Relaxed point defects in ZnAl17Pt9 (I-4m2)

Each is one defect in a periodic cell, named by the atoms that it adds and removes. Nearby atoms may have rearranged, and its site needn't be the most stable one. Unless it was free, the lattice is the bulk crystal's, which may come from another functional.

One interstitial H atom (Al34HPt18Zn2), relaxed in r2SCAN with the lattice free:
55
Lattice="6.257 -6.2962 2.9284 6.2398 6.2797 2.9301 -12.5372 0.0181 5.9438" pbc="T T T"
Zn 0.01 0.013 0.007
Al 4.171 -4.198 2.935
Al 2.094 -2.093 2.93
Al -4.211 0.013 2.938
Al -0.021 0.014 2.928
Al 4.168 0.012 2.917
Al 2.089 2.109 2.931
Al 4.156 4.2 2.931
Pt 2.07 -4.18 4.404
Pt 6.253 -4.151 4.414
Pt -6.278 0.026 4.435
Pt -2.152 0.016 4.369
Pt 2.117 0.01 4.368
Pt 6.246 0.003 4.391
Pt 2.057 4.189 4.413
Pt 6.239 4.158 4.421
Zn 0.011 -0.104 5.773
Al -2.158 2.116 5.849
Al -0.016 -4.187 5.874
Al 4.16 -4.182 5.861
Al -6.274 -2.083 5.894
Al -2.101 -2.074 5.885
Al 2.051 -2.077 5.879
Al 6.237 -2.09 5.869
Al -8.352 0.018 5.928
Al -4.184 0.014 5.904
Al 4.157 0.011 5.871
Al 8.326 -0.001 5.876
Al -6.287 2.099 5.924
Al 2.026 2.083 5.885
Al 6.222 2.092 5.872
Al -0.019 4.185 5.915
Al 4.141 4.186 5.874
Pt 4.152 -2.086 7.342
H -0.891 0.652 7.273
Pt 4.13 2.098 7.345
Pt -0.018 -2.156 7.397
Pt -8.362 -2.072 7.399
Pt -4.187 -2.076 7.379
Pt -8.37 2.123 7.393
Pt -4.198 2.115 7.382
Pt -0.085 2.096 7.393
Al 2.072 -2.086 8.837
Al 4.139 0.004 8.818
Al 2.048 2.116 8.826
Al -4.211 -4.181 8.851
Al -6.271 -2.075 8.855
Al -2.109 -2.081 8.854
Al -0.028 -0.065 8.933
Al -4.207 0.018 8.854
Al -6.282 2.12 8.864
Al -2.166 2.126 8.899
Al -4.228 4.23 8.853
Pt -2.163 0.013 10.323
Pt 2.092 0.018 10.289
